Relaxed structures: P4/nmm LaOBr(001) on I4mm Pb2ZrTiO6(110) [perovskite (100)]

2 cells of LaOBr(001) on 1 of Pb2ZrTiO6(110), with [1-10] along [1-11]; the film is strained by +0.0% and −3.0% in the plane and +2.6% along its normal. The learned potential PET-MAD placed the film on the substrate, for up to three pairs of terminations. DFT then relaxed up to 6 Å on each side of the interface, with the rest of the substrate held and the rest of the film rigid, and the same atoms of each slab alone.

The interface (12 Br, 12 La, 42 O, 10 Pb, 5 Ti and 5 Zr atoms), relaxed in r2SCAN+rVV10:
86
Lattice="5.7721 0 0 -0.1768 5.7694 0 0 0 56" pbc="T T F"
Pb 1.294 1.429 7.247
O 4.803 1.557 7.22
O 1.717 3.702 7.349
Pb 4.093 3.868 7.321
O -0.027 5.159 9.113
O 2.817 5.53 9.136
Zr 4.496 1.132 9.213
Ti 1.471 4.09 9.172
O 0.627 2.264 9.315
O 3.432 2.859 9.271
O 1.743 3.917 11.181
O 4.72 1.108 11.303
Pb 1.432 1.331 11.33
Pb 4.185 4.1 11.275
Ti 4.495 1.239 13.26
O 0.276 2.449 13.26
O 3.178 2.515 13.26
Zr 1.508 4.136 13.26
O 3.156 5.418 13.26
O 0.105 5.496 13.26
O 4.691 1.049 15.211
Pb 1.448 1.395 15.27
O 1.716 3.934 15.329
Pb 4.246 4.279 15.27
Zr 4.482 1.251 17.279
O 0.358 2.534 17.279
O 3.08 2.611 17.279
Ti 1.52 4.124 17.279
O 3.074 5.334 17.279
O 0.204 5.4 17.279
O 1.716 3.934 19.229
O 4.691 1.049 19.347
Pb 1.448 1.395 19.288
Pb 4.246 4.279 19.288
Ti 4.482 1.258 21.271
O 0.27 2.445 21.277
O 3.187 2.525 21.25
Zr 1.517 4.126 21.268
O 3.147 5.433 21.276
O 0.098 5.472 21.375
O 4.619 1.103 23.271
O 1.715 3.937 23.347
Pb 4.347 4.303 23.403
Pb 1.456 1.311 23.463
Ti 1.541 4.115 25.144
Zr 4.455 1.28 25.245
O 0.205 5.406 25.184
O 0.299 2.596 25.284
O 3.01 5.384 25.292
O 3.045 2.622 25.368
Br 1.62 4.02 28.146
Br 4.62 1.111 28.174
La 1.723 1.123 29.68
La 4.519 4.006 29.68
O 0.232 2.563 30.896
O 3.122 2.563 30.909
O 0.143 5.452 30.913
O 3.034 5.452 30.896
La 4.608 1.122 32.132
La 1.632 4.008 32.122
Br 1.722 1.122 33.648
Br 4.519 4.006 33.648
Br 4.608 1.122 35.75
Br 1.633 4.007 35.75
La 1.721 1.123 37.273
La 4.518 4.007 37.273
O 0.234 2.566 38.492
O 3.118 2.565 38.5
O 0.144 5.45 38.5
O 3.031 5.45 38.492
La 4.607 1.124 39.718
La 1.633 4.009 39.718
Br 1.722 1.122 41.242
Br 4.519 4.006 41.242
Br 4.608 1.122 43.344
Br 1.633 4.007 43.344
La 1.722 1.125 44.861
La 4.52 4.009 44.861
O 0.239 2.565 46.086
O 3.124 2.567 46.095
O 3.036 5.45 46.086
O 0.15 5.452 46.095
La 4.611 1.126 47.314
La 1.637 4.011 47.314
Br 1.724 1.122 48.927
Br 4.521 4.006 48.927

The strained slab of P4/nmm LaOBr(001) alone (12 Br, 12 La and 12 O atoms), relaxed in r2SCAN+rVV10:
36
Lattice="5.7721 0 0 -0.1768 5.7694 0 0 0 34.56" pbc="T T F"
Br 4.607 1.115 6.852
Br 1.632 4 6.852
La 1.72 1.116 8.462
La 4.518 4 8.462
O 0.233 2.557 9.676
O 3.12 2.557 9.691
O 0.145 5.442 9.691
O 3.031 5.442 9.676
La 4.606 1.115 10.906
La 1.632 4 10.906
Br 1.72 1.114 12.434
Br 4.518 3.999 12.434
Br 4.607 1.115 14.536
Br 1.632 3.999 14.536
La 1.719 1.115 16.059
La 4.517 4 16.059
O 0.233 2.558 17.278
O 3.117 2.557 17.286
O 0.142 5.442 17.286
O 3.03 5.442 17.278
La 4.606 1.117 18.505
La 1.632 4.001 18.505
Br 1.72 1.114 20.028
Br 4.518 3.999 20.028
Br 4.607 1.115 22.13
Br 1.632 3.999 22.13
La 1.721 1.117 23.647
La 4.519 4.002 23.647
O 0.238 2.557 24.872
O 3.123 2.559 24.881
O 0.149 5.444 24.881
O 3.035 5.442 24.872
La 4.61 1.118 26.1
La 1.635 4.003 26.1
Br 1.722 1.114 27.713
Br 4.52 3.999 27.713

The interface (12 Br, 12 La, 42 O, 10 Pb, 5 Ti and 5 Zr atoms), relaxed in r2SCAN+rVV10:
86
Lattice="5.7721 0 0 -0.1768 5.7694 0 0 0 56" pbc="T T F"
O 0.216 2.483 6.975
O 0.097 5.491 7.04
O 3.113 5.479 6.983
O 3.178 2.519 7.062
Zr 1.514 4.131 7.059
Ti 4.5 1.241 7.159
Pb 4.305 4.229 8.827
Pb 1.519 1.359 8.852
O 4.66 1.079 8.954
O 1.671 3.965 9.006
Zr 4.483 1.246 11.035
O 0.354 2.541 11.024
O 3.076 2.591 10.987
Ti 1.515 4.126 11.027
O 3.079 5.32 11.02
O 0.221 5.396 11.01
Pb 1.448 1.395 13.01
O 1.716 3.934 12.951
Pb 4.246 4.279 13.01
O 4.691 1.049 13.069
Ti 4.495 1.239 15.02
O 0.276 2.449 15.02
O 3.178 2.515 15.02
Zr 1.508 4.136 15.02
O 3.156 5.418 15.02
O 0.105 5.496 15.02
O 4.691 1.049 16.97
Pb 1.448 1.395 17.029
Pb 4.246 4.279 17.029
O 1.716 3.934 17.088
Zr 4.482 1.251 19.038
O 0.358 2.534 19.038
O 3.08 2.611 19.038
Ti 1.52 4.124 19.038
O 3.074 5.334 19.038
O 0.204 5.4 19.038
Pb 1.399 1.234 21.027
O 1.74 3.987 20.991
Pb 4.234 4.217 20.968
O 4.707 1.032 21.114
O 3.392 5.167 22.971
O 0.424 5.73 23.011
Ti 4.445 1.195 23.114
O 0.011 2.639 23.139
Zr 1.508 4.016 23.079
O 2.938 2.271 23.18
O 4.701 0.813 24.941
Pb 1.311 0.985 24.95
Pb 4.087 4.313 25.034
O 1.817 4.442 25.068
Br 0.212 2.629 28.189
Br 3.022 5.521 28.202
La 3.102 2.625 29.794
La 0.127 5.51 29.797
O 1.704 1.182 31.02
O 4.589 1.182 31.007
O 1.615 4.067 31.004
O 4.501 4.067 31.021
La 0.216 2.624 32.239
La 3.013 5.509 32.24
Br 3.102 2.623 33.761
Br 0.127 5.508 33.761
Br 0.216 2.624 35.863
Br 3.014 5.508 35.863
La 3.101 2.624 37.386
La 0.126 5.509 37.386
O 1.701 1.181 38.613
O 4.588 1.182 38.604
O 1.614 4.067 38.604
O 4.498 4.066 38.613
La 0.215 2.626 39.831
La 3.013 5.51 39.831
Br 3.102 2.623 41.355
Br 0.127 5.508 41.355
Br 0.216 2.624 43.457
Br 3.014 5.508 43.457
La 3.102 2.626 44.974
La 0.128 5.511 44.974
O 1.707 1.183 46.208
O 4.593 1.181 46.199
O 1.619 4.066 46.199
O 4.505 4.068 46.208
La 0.219 2.627 47.427
La 3.017 5.512 47.427
Br 3.104 2.623 49.039
Br 0.129 5.508 49.039
